Relaxed crystal structures

KTaI6 (F-43m), relaxed in r2SCAN:
{"group": "F-43m", "cell": {"a": 11.48}, "sites": [["K", "4a", 0, 0, 0], ["Ta", "4c", 0.25, 0.25, 0.25], ["I", "24g", 0.0098, 0.25, 0.25]]}

KTaCl6 (F-43m), relaxed in r2SCAN:
{"group": "F-43m", "cell": {"a": 9.949}, "sites": [["K", "4a", 0, 0, 0], ["Ta", "4c", 0.25, 0.25, 0.25], ["Cl", "24g", 0.0129, 0.25, 0.25]]}

KTaCl6 (P312), relaxed in r2SCAN:
{"group": "P312", "cell": {"a": 6.695, "c": 6.628}, "sites": [["Ta", "1a", 0, 0, 0], ["K", "1d", "1/3", "2/3", 0.5], ["Cl", "6l", 0.2939, 0.0114, 0.2046]]}

CsTaCl6 (P312), relaxed in r2SCAN:
{"group": "P312", "cell": {"a": 6.804, "c": 7.546}, "sites": [["Ta", "1a", 0, 0, 0], ["Cs", "1d", "1/3", "2/3", 0.5], ["Cl", "6l", 0.2892, 0.011, 0.1797]]}

NaTaCl6 (P312), relaxed in r2SCAN:
{"group": "P312", "cell": {"a": 6.423, "c": 6.007}, "sites": [["Ta", "1a", 0, 0, 0], ["Na", "1d", "1/3", "2/3", 0.5], ["Cl", "6l", 0.3043, 0.0074, 0.2257]]}

CsTaCl6 (Pmn21), relaxed in r2SCAN:
{"group": "Pmn2_1", "cell": {"a": 7.195, "b": 6.353, "c": 11.815}, "sites": [["Cs", "2a", 0, 0.0023, 0], ["Ta", "2a", 0, 0.3478, 0.3678], ["Cl", "2a", 0, 0.0504, 0.4906], ["Cl", "2a", 0, 0.6414, 0.25], ["Cl", "4b", 0.2315, 0.1832, 0.2561], ["Cl", "4b", 0.2346, 0.4981, 0.4816]]}
